Relaxed structures: P3221 SiO2(10-10) on Pnnm FeAs2(010)

3 cells of SiO2(10-10) on 5 of FeAs2(010), with [0001] along [100]; the film is strained by −2.1% and −2.6% in the plane and +1.3% along its normal. The learned potential PET-MAD placed the film on the substrate, for up to three pairs of terminations. DFT then relaxed up to 6 Å on each side of the interface, with the rest of the substrate held and the rest of the film rigid, and the same atoms of each slab alone.

The interface (80 As, 40 Fe, 90 O and 45 Si atoms), relaxed in r2SCAN+rVV10:
255
Lattice="0 5.2411 0 -14.3178 0 0 0 0 57.6" pbc="T T F"
As -14.315 4.291 6.622
As -11.451 4.291 6.622
As -8.588 4.291 6.622
As -5.724 4.291 6.622
As -2.861 4.291 6.622
Fe -12.887 2.688 7.58
Fe -10.023 2.688 7.58
Fe -7.16 2.688 7.58
Fe -4.296 2.688 7.58
Fe -1.433 2.688 7.58
As -14.313 0.962 8.265
As -11.449 0.962 8.265
As -8.586 0.962 8.265
As -5.722 0.962 8.265
As -2.859 0.962 8.265
As -12.884 3.563 9.652
As -10.021 3.563 9.652
As -7.157 3.563 9.652
As -4.294 3.563 9.652
As -1.43 3.563 9.652
Fe -14.315 0.005 10.441
Fe -11.451 0.005 10.441
Fe -8.588 0.005 10.441
Fe -5.724 0.005 10.441
Fe -2.861 0.005 10.441
As -12.884 1.667 11.257
As -10.02 1.667 11.257
As -7.157 1.667 11.257
As -4.293 1.667 11.257
As -1.43 1.667 11.257
As -11.454 4.306 12.578
As -8.591 4.306 12.578
As -5.727 4.306 12.578
As -2.864 4.306 12.578
As 0 4.306 12.578
Fe -12.886 2.621 13.396
Fe -10.022 2.621 13.396
Fe -7.159 2.621 13.396
Fe -4.295 2.621 13.396
Fe -1.432 2.621 13.396
As -11.454 0.936 14.214
As -8.591 0.936 14.214
As -5.727 0.936 14.214
As -2.864 0.936 14.214
As 0 0.936 14.214
As -12.886 3.556 15.554
As -10.022 3.556 15.554
As -7.159 3.556 15.554
As -4.295 3.556 15.554
As -1.432 3.556 15.554
Fe -11.454 0 16.372
Fe -8.591 0 16.372
Fe -5.727 0 16.372
Fe -2.864 0 16.372
Fe 0 0 16.372
As -12.886 1.685 17.19
As -10.022 1.685 17.19
As -7.159 1.685 17.19
As -4.295 1.685 17.19
As -1.432 1.685 17.19
As -11.454 4.306 18.53
As -8.591 4.306 18.53
As -5.727 4.306 18.53
As -2.864 4.306 18.53
As 0 4.306 18.53
Fe -12.886 2.621 19.348
Fe -10.022 2.621 19.348
Fe -7.159 2.621 19.348
Fe -4.295 2.621 19.348
Fe -1.432 2.621 19.348
As -11.454 0.936 20.166
As -8.591 0.936 20.166
As -5.727 0.936 20.166
As -2.864 0.936 20.166
As 0 0.936 20.166
As -12.886 3.556 21.506
As -10.022 3.556 21.506
As -7.159 3.556 21.506
As -4.295 3.556 21.506
As -1.432 3.556 21.506
Fe -11.454 0 22.324
Fe -8.591 0 22.324
Fe -5.727 0 22.324
Fe -2.864 0 22.324
Fe 0 0 22.324
As -12.886 1.685 23.142
As -10.022 1.685 23.142
As -7.159 1.685 23.142
As -4.295 1.685 23.142
As -1.432 1.685 23.142
As -11.452 4.283 24.463
As -8.585 4.306 24.483
As -5.725 4.286 24.461
As -2.847 4.317 24.509
As -0.001 4.306 24.495
Fe -12.886 2.618 25.28
Fe -10.009 2.611 25.287
Fe -7.157 2.618 25.291
Fe -4.279 2.63 25.282
Fe -1.429 2.617 25.332
As -14.313 0.928 26.145
As -11.446 0.934 26.069
As -8.573 0.932 26.124
As -5.723 0.941 26.061
As -2.841 0.954 26.175
As -12.843 3.53 27.432
As -9.994 3.555 27.42
As -4.285 3.614 27.385
As -7.149 3.523 27.483
As -1.414 3.541 27.54
Fe -11.429 0.04 28.136
Fe -5.75 0.059 28.138
Fe -8.575 5.239 28.245
Fe -14.255 5.214 28.269
Fe -2.918 0.056 28.362
As -9.988 1.718 29.039
As -4.403 1.79 28.971
As -12.758 1.659 29.08
As -7.114 1.647 29.186
As -1.303 1.694 29.205
O -14.056 4.328 30.039
O -8.639 4.356 30.034
O -3.222 4.382 30.136
Si -4.179 3.33 30.818
Si -9.405 3.25 30.851
Si -0.264 3.153 30.95
O -5.447 3.962 31.64
O -10.642 3.83 31.748
O -3.583 2.183 31.762
O -13.486 2.27 31.775
O -8.509 2.351 31.838
O -1.218 3.702 32.148
O -11.316 0.979 32.63
O -6.524 0.892 32.67
O -1.658 0.938 32.901
Si -12.835 1.427 32.972
Si -8.025 1.379 33.013
Si -10.497 4.87 32.995
Si -5.59 4.857 32.999
Si -3.169 1.433 33.102
O -13.61 0.024 33.22
O -8.948 0.062 33.163
Si -0.845 4.836 33.232
O -4.119 0.162 33.404
O -12.823 2.324 34.315
O -3.223 2.487 34.311
O -6.208 4.071 34.267
O -8.057 2.218 34.391
O -10.976 4.202 34.382
O -1.235 4.282 34.684
Si -11.761 3.089 35.259
Si -6.992 3.058 35.259
Si -2.148 3.12 35.319
O -10.696 2.036 35.874
O -5.904 2.035 35.876
O -1.156 1.982 35.871
O -12.548 3.778 36.488
O -7.775 3.778 36.488
O -3.003 3.778 36.488
O -13.407 0.934 37.062
O -8.635 0.934 37.062
O -3.862 0.934 37.062
Si -10.131 1.476 37.278
Si -5.359 1.476 37.278
Si -0.586 1.476 37.278
Si -12.516 4.945 37.602
Si -7.743 4.945 37.602
Si -2.97 4.945 37.602
O -11.019 0.244 37.82
O -6.247 0.244 37.82
O -1.474 0.244 37.82
O -10.164 2.645 38.39
O -5.392 2.645 38.39
O -0.619 2.645 38.39
O -13.065 4.387 39.007
O -8.292 4.387 39.007
O -3.52 4.387 39.007
Si -14.009 3.21 39.577
Si -9.237 3.21 39.577
Si -4.464 3.21 39.577
O -13.07 2.029 40.151
O -8.298 2.029 40.151
O -3.525 2.029 40.151
O -10.162 3.778 40.765
O -5.389 3.778 40.765
O -0.616 3.778 40.765
O -11.021 0.934 41.339
O -6.248 0.934 41.339
O -1.476 0.934 41.339
Si -12.517 1.476 41.556
Si -7.745 1.476 41.556
Si -2.972 1.476 41.556
Si -10.129 4.945 41.879
Si -5.357 4.945 41.879
Si -0.584 4.945 41.879
O -13.406 0.244 42.097
O -8.633 0.244 42.097
O -3.86 0.244 42.097
O -12.55 2.645 42.667
O -7.778 2.645 42.667
O -3.005 2.645 42.667
O -10.679 4.387 43.284
O -5.906 4.387 43.284
O -1.133 4.387 43.284
Si -11.623 3.21 43.855
Si -6.85 3.21 43.855
Si -2.078 3.21 43.855
O -10.684 2.029 44.428
O -5.911 2.029 44.428
O -1.139 2.029 44.428
O -12.548 3.778 45.043
O -7.775 3.778 45.043
O -3.003 3.778 45.043
O -13.407 0.934 45.616
O -8.635 0.934 45.616
O -3.862 0.934 45.616
Si -10.131 1.476 45.833
Si -5.359 1.476 45.833
Si -0.586 1.476 45.833
Si -12.507 4.918 46.166
Si -7.734 4.918 46.166
Si -2.962 4.918 46.166
O -11.022 0.258 46.396
O -6.25 0.258 46.396
O -1.477 0.258 46.396
O -10.254 2.725 46.879
O -5.482 2.725 46.879
O -0.709 2.725 46.879
O -12.943 4.177 47.531
O -8.17 4.177 47.531
O -3.398 4.177 47.531
Si -14.209 3.364 48.127
Si -9.436 3.364 48.127
Si -4.664 3.364 48.127
O -13.893 1.948 48.973
O -9.12 1.948 48.973
O -4.348 1.948 48.973
O -10.152 4.47 49.049
O -5.379 4.47 49.049
O -0.607 4.47 49.049
Si -10.074 0.65 49.802
Si -5.302 0.65 49.802
Si -0.529 0.65 49.802
O -11.55 1.189 49.895
O -6.777 1.189 49.895
O -2.005 1.189 49.895
Si -12.816 2.005 50.503
Si -8.044 2.005 50.503
Si -3.271 2.005 50.503
O -12.664 3.459 50.922
O -7.891 3.459 50.922
O -3.119 3.459 50.922
O -13.874 0.858 51.063
O -9.101 0.858 51.063
O -4.328 0.858 51.063

The strained slab of P3221 SiO2(10-10) alone (90 O and 45 Si atoms), relaxed in r2SCAN+rVV10:
135
Lattice="0 5.2411 0 -14.3178 0 0 0 0 34.56" pbc="T T F"
O -1.012 2.216 6.815
O -10.613 2.105 6.878
O -5.823 2.145 6.858
Si -9.862 2.569 8.092
Si -5.07 2.58 8.082
Si -0.277 2.614 8.063
O -13.207 2.026 8.64
O -8.442 2.041 8.65
O -3.661 2.022 8.64
O -10.33 3.759 9.087
O -5.524 3.762 9.089
O -0.748 3.76 9.104
O -11.026 0.97 9.763
O -6.255 0.967 9.752
O -1.483 0.963 9.758
Si -12.578 1.424 9.984
Si -7.807 1.415 9.98
Si -3.03 1.419 9.984
Si -10.183 4.88 10.222
Si -5.407 4.884 10.225
Si -0.63 4.888 10.234
O -13.421 0.122 10.445
O -8.65 0.103 10.417
O -3.882 0.121 10.444
O -12.63 2.534 11.154
O -7.864 2.51 11.165
O -3.081 2.531 11.153
O -10.752 4.342 11.63
O -5.993 4.339 11.623
O -1.208 4.348 11.637
Si -11.663 3.17 12.271
Si -6.895 3.164 12.271
Si -2.117 3.17 12.272
O -10.69 2.018 12.851
O -5.913 2.02 12.85
O -1.142 2.019 12.85
O -12.563 3.762 13.466
O -7.79 3.762 13.466
O -3.017 3.762 13.466
O -13.422 0.918 14.04
O -8.65 0.918 14.04
O -3.877 0.918 14.04
Si -10.146 1.46 14.257
Si -5.373 1.46 14.257
Si -0.601 1.46 14.257
Si -12.53 4.929 14.58
Si -7.758 4.929 14.58
Si -2.985 4.929 14.58
O -11.034 0.229 14.798
O -6.261 0.229 14.798
O -1.489 0.229 14.798
O -10.179 2.63 15.368
O -5.406 2.63 15.368
O -0.634 2.63 15.368
O -13.08 4.372 15.985
O -8.307 4.372 15.985
O -3.535 4.372 15.985
Si -14.024 3.195 16.556
Si -9.252 3.195 16.556
Si -4.479 3.195 16.556
O -13.085 2.014 17.129
O -8.312 2.014 17.129
O -3.54 2.014 17.129
O -10.176 3.762 17.744
O -5.404 3.762 17.744
O -0.631 3.762 17.744
O -11.036 0.918 18.317
O -6.263 0.918 18.317
O -1.491 0.918 18.317
Si -12.532 1.46 18.534
Si -7.76 1.46 18.534
Si -2.987 1.46 18.534
Si -10.144 4.929 18.858
Si -5.371 4.929 18.858
Si -0.599 4.929 18.858
O -13.42 0.229 19.075
O -8.648 0.229 19.075
O -3.875 0.229 19.075
O -12.565 2.63 19.645
O -7.793 2.63 19.645
O -3.02 2.63 19.645
O -10.694 4.372 20.262
O -5.921 4.372 20.262
O -1.148 4.372 20.262
Si -11.638 3.195 20.833
Si -6.865 3.195 20.833
Si -2.093 3.195 20.833
O -10.699 2.014 21.406
O -5.926 2.014 21.406
O -1.154 2.014 21.406
O -12.563 3.762 22.021
O -7.79 3.762 22.021
O -3.017 3.762 22.021
O -13.422 0.918 22.594
O -8.65 0.918 22.594
O -3.877 0.918 22.594
Si -10.146 1.46 22.811
Si -5.373 1.46 22.811
Si -0.601 1.46 22.811
Si -12.522 4.903 23.144
Si -7.749 4.903 23.144
Si -2.976 4.903 23.144
O -11.037 0.243 23.375
O -6.265 0.243 23.375
O -1.492 0.243 23.375
O -10.269 2.71 23.858
O -5.497 2.71 23.858
O -0.724 2.71 23.858
O -12.958 4.162 24.509
O -8.185 4.162 24.509
O -3.413 4.162 24.509
Si -14.224 3.348 25.105
Si -9.451 3.348 25.105
Si -4.678 3.348 25.105
O -13.908 1.932 25.951
O -9.135 1.932 25.951
O -4.362 1.932 25.951
O -10.167 4.455 26.028
O -5.394 4.455 26.028
O -0.621 4.455 26.028
Si -10.089 0.634 26.78
Si -5.317 0.634 26.78
Si -0.544 0.634 26.78
O -11.565 1.174 26.874
O -6.792 1.174 26.874
O -2.02 1.174 26.874
Si -12.831 1.989 27.481
Si -8.059 1.989 27.481
Si -3.286 1.989 27.481
O -12.679 3.444 27.901
O -7.906 3.444 27.901
O -3.134 3.444 27.901
O -13.888 0.843 28.042
O -9.116 0.843 28.042
O -4.343 0.843 28.042

The interface (80 As, 40 Fe, 90 O and 45 Si atoms), relaxed in r2SCAN+rVV10:
255
Lattice="0 5.2411 0 -14.3178 0 0 0 0 60.48" pbc="T T F"
As -14.315 4.291 7.552
As -11.451 4.291 7.552
As -8.588 4.291 7.552
As -5.724 4.291 7.552
As -2.861 4.291 7.552
Fe -12.887 2.688 8.51
Fe -10.023 2.688 8.51
Fe -7.16 2.688 8.51
Fe -4.296 2.688 8.51
Fe -1.433 2.688 8.51
As -14.313 0.962 9.194
As -11.449 0.962 9.194
As -8.586 0.962 9.194
As -5.722 0.962 9.194
As -2.859 0.962 9.194
As -12.884 3.563 10.582
As -10.021 3.563 10.582
As -7.157 3.563 10.582
As -4.294 3.563 10.582
As -1.43 3.563 10.582
Fe -14.315 0.005 11.37
Fe -11.451 0.005 11.37
Fe -8.588 0.005 11.37
Fe -5.724 0.005 11.37
Fe -2.861 0.005 11.37
As -12.884 1.667 12.187
As -10.02 1.667 12.187
As -7.157 1.667 12.187
As -4.293 1.667 12.187
As -1.43 1.667 12.187
As -11.454 4.306 13.507
As -8.591 4.306 13.507
As -5.727 4.306 13.507
As -2.864 4.306 13.507
As 0 4.306 13.507
Fe -12.886 2.621 14.325
Fe -10.022 2.621 14.325
Fe -7.159 2.621 14.325
Fe -4.295 2.621 14.325
Fe -1.432 2.621 14.325
As -11.454 0.936 15.143
As -8.591 0.936 15.143
As -5.727 0.936 15.143
As -2.864 0.936 15.143
As 0 0.936 15.143
As -12.886 3.556 16.483
As -10.022 3.556 16.483
As -7.159 3.556 16.483
As -4.295 3.556 16.483
As -1.432 3.556 16.483
Fe -11.454 0 17.301
Fe -8.591 0 17.301
Fe -5.727 0 17.301
Fe -2.864 0 17.301
Fe 0 0 17.301
As -12.886 1.685 18.119
As -10.022 1.685 18.119
As -7.159 1.685 18.119
As -4.295 1.685 18.119
As -1.432 1.685 18.119
As -11.454 4.306 19.46
As -8.591 4.306 19.46
As -5.727 4.306 19.46
As -2.864 4.306 19.46
As 0 4.306 19.46
Fe -12.886 2.621 20.278
Fe -10.022 2.621 20.278
Fe -7.159 2.621 20.278
Fe -4.295 2.621 20.278
Fe -1.432 2.621 20.278
As -11.454 0.936 21.095
As -8.591 0.936 21.095
As -5.727 0.936 21.095
As -2.864 0.936 21.095
As 0 0.936 21.095
As -12.886 3.556 22.436
As -10.022 3.556 22.436
As -7.159 3.556 22.436
As -4.295 3.556 22.436
As -1.432 3.556 22.436
Fe -11.454 0 23.254
Fe -8.591 0 23.254
Fe -5.727 0 23.254
Fe -2.864 0 23.254
Fe 0 0 23.254
As -12.886 1.685 24.072
As -10.022 1.685 24.072
As -7.159 1.685 24.072
As -4.295 1.685 24.072
As -1.432 1.685 24.072
As -14.313 4.287 25.399
As -11.435 4.29 25.393
As -8.588 4.298 25.416
As -5.721 4.272 25.388
As -2.851 4.311 25.446
Fe -12.873 2.619 26.179
Fe -7.159 2.61 26.203
Fe -10.008 2.601 26.251
Fe -4.269 2.612 26.252
Fe -1.427 2.615 26.269
As -14.301 0.936 27.012
As -11.424 0.912 27.02
As -5.722 0.922 26.979
As -8.583 0.917 27.06
As -2.837 0.944 27.102
As -12.861 3.556 28.278
As -7.161 3.513 28.353
As -4.276 3.589 28.411
As -10 3.539 28.456
As -1.397 3.581 28.491
Fe -5.746 0.005 29.029
Fe -14.237 0.045 29.087
Fe -11.493 5.225 29.124
Fe -8.518 0.009 29.186
Fe -2.847 0.086 29.279
As -12.81 1.719 29.866
As -4.437 1.663 29.95
As -10.039 1.598 30.006
As -7.122 1.669 29.99
As -1.274 1.669 30.102
O -12.17 4.653 30.95
O -8.104 4.673 31.061
O -3.071 4.804 31.133
Si -4.971 2.269 32.214
Si -9.853 2.132 32.339
O -5.941 3.564 32.299
Si -7.556 3.938 32.344
Si -0.475 2.349 32.361
O -13.222 2.651 32.36
Si -12.242 3.97 32.375
O -8.298 2.489 32.476
O -3.426 2.606 32.515
Si -2.759 4.094 32.491
O -1.179 3.747 32.701
O -10.79 3.351 32.786
O -10.055 0.865 33.304
O -5.355 1.136 33.305
O -0.67 1.161 33.425
O -12.826 4.846 33.6
O -7.88 4.665 33.766
O -3.304 4.777 33.834
Si -8.966 0.414 34.434
Si -13.844 0.536 34.42
Si -4.35 0.563 34.47
O -8.137 1.642 35.077
O -12.922 1.69 35.07
O -3.434 1.724 35.1
O -9.894 5.052 35.607
O -5.215 5.107 35.637
O -0.359 5.061 35.601
O -10.803 2.714 36.263
O -6.032 2.718 36.253
O -1.26 2.716 36.257
Si -12.308 2.193 36.463
Si -7.539 2.189 36.46
Si -2.766 2.197 36.469
Si -9.914 3.963 36.784
Si -5.142 3.963 36.784
Si -0.369 3.963 36.784
O -13.191 3.422 37.001
O -8.418 3.422 37.001
O -3.645 3.422 37.001
O -12.335 1.021 37.571
O -7.563 1.021 37.571
O -2.79 1.021 37.571
O -10.464 4.521 38.188
O -5.691 4.521 38.188
O -0.919 4.521 38.188
Si -11.408 0.456 38.759
Si -6.635 0.456 38.759
Si -1.863 0.456 38.759
O -10.469 1.637 39.332
O -5.696 1.637 39.332
O -0.924 1.637 39.332
O -12.333 5.13 39.947
O -7.56 5.13 39.947
O -2.788 5.13 39.947
O -13.192 2.733 40.52
O -8.42 2.733 40.52
O -3.647 2.733 40.52
Si -9.916 2.191 40.737
Si -5.144 2.191 40.737
Si -0.371 2.191 40.737
Si -12.301 3.963 41.061
Si -7.528 3.963 41.061
Si -2.755 3.963 41.061
O -10.804 3.422 41.278
O -6.032 3.422 41.278
O -1.259 3.422 41.278
O -9.949 1.021 41.848
O -5.177 1.021 41.848
O -0.404 1.021 41.848
O -12.85 4.521 42.465
O -8.078 4.521 42.465
O -3.305 4.521 42.465
Si -13.794 0.456 43.036
Si -9.022 0.456 43.036
Si -4.249 0.456 43.036
O -12.855 1.637 43.609
O -8.083 1.637 43.609
O -3.31 1.637 43.609
O -9.947 5.13 44.224
O -5.174 5.13 44.224
O -0.401 5.13 44.224
O -10.806 2.733 44.797
O -6.034 2.733 44.797
O -1.261 2.733 44.797
Si -12.302 2.191 45.014
Si -7.53 2.191 45.014
Si -2.757 2.191 45.014
Si -9.914 3.963 45.338
Si -5.142 3.963 45.338
Si -0.369 3.963 45.338
O -13.191 3.422 45.555
O -8.418 3.422 45.555
O -3.645 3.422 45.555
O -12.335 1.021 46.125
O -7.563 1.021 46.125
O -2.79 1.021 46.125
O -10.461 4.519 46.746
O -5.688 4.519 46.746
O -0.916 4.519 46.746
Si -11.42 0.443 47.312
Si -6.647 0.443 47.312
Si -1.874 0.443 47.312
O -10.496 1.631 47.908
O -5.723 1.631 47.908
O -0.951 1.631 47.908
O -12.357 5.09 48.482
O -7.585 5.09 48.482
O -2.812 5.09 48.482
O -13.2 2.685 49.152
O -8.427 2.685 49.152
O -3.654 2.685 49.152
Si -9.942 2.166 49.317
Si -5.169 2.166 49.317
Si -0.397 2.166 49.317
Si -12.314 3.952 49.622
Si -7.541 3.952 49.622
Si -2.768 3.952 49.622
O -10.817 3.409 49.862
O -6.045 3.409 49.862
O -1.272 3.409 49.862
O -9.985 0.962 50.402
O -5.213 0.962 50.402
O -0.44 0.962 50.402
O -12.852 4.553 51.022
O -8.08 4.553 51.022
O -3.307 4.553 51.022
Si -13.81 0.457 51.613
Si -9.037 0.457 51.613
Si -4.265 0.457 51.613
O -13.774 1.038 52.999
O -9.002 1.038 52.999
O -4.229 1.038 52.999

The strained slab of P3221 SiO2(10-10) alone (90 O and 45 Si atoms), relaxed in r2SCAN+rVV10:
135
Lattice="0 5.2411 0 -14.3178 0 0 0 0 35.84" pbc="T T F"
O -7.793 4.759 7.006
O -13.699 3.721 7.388
O -4.42 0.439 7.546
O -9.428 2.578 7.567
O -4.259 2.986 7.683
O -11.792 0.691 7.825
O -6.817 2.371 7.903
Si -8.048 3.546 7.902
Si -5.326 1.797 8.089
O -1.948 4.14 8.137
Si -3.664 4.375 8.197
Si -12.467 4.51 8.202
Si -10.649 1.927 8.355
Si -0.522 3.553 8.562
O -11.589 3.271 8.737
O -0.475 2.138 9.448
O -13.797 4.856 9.384
O -8.38 4.198 9.54
O -10.092 1.133 9.608
O -5.308 1.502 9.684
O -3.781 4.538 9.804
Si -8.962 0.237 10.347
Si -14.172 0.908 10.45
Si -4.38 0.583 10.578
O -7.933 1.335 11.014
O -3.132 1.513 11.039
O -12.832 1.562 11.028
O -9.9 5.016 11.613
O -0.49 5.179 11.622
O -5.172 5.219 11.822
O -10.755 2.653 12.231
O -6.002 2.706 12.185
O -1.19 2.674 12.196
Si -12.236 2.13 12.433
Si -7.5 2.098 12.372
Si -2.707 2.14 12.442
Si -9.869 3.911 12.749
Si -5.097 3.911 12.749
Si -0.324 3.911 12.749
O -13.146 3.371 12.966
O -8.373 3.371 12.966
O -3.601 3.371 12.966
O -12.291 0.969 13.536
O -7.518 0.969 13.536
O -2.745 0.969 13.536
O -10.419 4.469 14.153
O -5.646 4.469 14.153
O -0.874 4.469 14.153
Si -11.363 0.404 14.724
Si -6.591 0.404 14.724
Si -1.818 0.404 14.724
O -10.424 1.585 15.297
O -5.652 1.585 15.297
O -0.879 1.585 15.297
O -12.288 5.078 15.912
O -7.515 5.078 15.912
O -2.743 5.078 15.912
O -13.148 2.681 16.485
O -8.375 2.681 16.485
O -3.602 2.681 16.485
Si -9.871 2.139 16.702
Si -5.099 2.139 16.702
Si -0.326 2.139 16.702
Si -12.256 3.911 17.026
Si -7.483 3.911 17.026
Si -2.71 3.911 17.026
O -10.759 3.371 17.243
O -5.987 3.371 17.243
O -1.214 3.371 17.243
O -9.904 0.969 17.813
O -5.132 0.969 17.813
O -0.359 0.969 17.813
O -12.805 4.469 18.43
O -8.033 4.469 18.43
O -3.26 4.469 18.43
Si -13.749 0.404 19.001
Si -8.977 0.404 19.001
Si -4.204 0.404 19.001
O -12.81 1.585 19.574
O -8.038 1.585 19.574
O -3.265 1.585 19.574
O -9.902 5.078 20.189
O -5.129 5.078 20.189
O -0.356 5.078 20.189
O -10.761 2.681 20.762
O -5.989 2.681 20.762
O -1.216 2.681 20.762
Si -12.258 2.139 20.979
Si -7.485 2.139 20.979
Si -2.712 2.139 20.979
Si -9.869 3.911 21.303
Si -5.097 3.911 21.303
Si -0.324 3.911 21.303
O -13.146 3.371 21.52
O -8.373 3.371 21.52
O -3.601 3.371 21.52
O -12.291 0.969 22.09
O -7.518 0.969 22.09
O -2.745 0.969 22.09
O -10.416 4.466 22.711
O -5.643 4.466 22.711
O -0.871 4.466 22.711
Si -11.375 0.391 23.277
Si -6.602 0.391 23.277
Si -1.83 0.391 23.277
O -10.451 1.579 23.873
O -5.678 1.579 23.873
O -0.906 1.579 23.873
O -12.312 5.038 24.447
O -7.54 5.038 24.447
O -2.767 5.038 24.447
O -13.155 2.633 25.117
O -8.382 2.633 25.117
O -3.61 2.633 25.117
Si -9.897 2.114 25.282
Si -5.124 2.114 25.282
Si -0.352 2.114 25.282
Si -12.269 3.9 25.587
Si -7.496 3.9 25.587
Si -2.723 3.9 25.587
O -10.772 3.357 25.827
O -6 3.357 25.827
O -1.227 3.357 25.827
O -9.94 0.91 26.367
O -5.168 0.91 26.367
O -0.395 0.91 26.367
O -12.807 4.501 26.987
O -8.035 4.501 26.987
O -3.262 4.501 26.987
Si -13.765 0.405 27.578
Si -8.993 0.405 27.578
Si -4.22 0.405 27.578
O -13.729 0.986 28.964
O -8.957 0.986 28.964
O -4.184 0.986 28.964
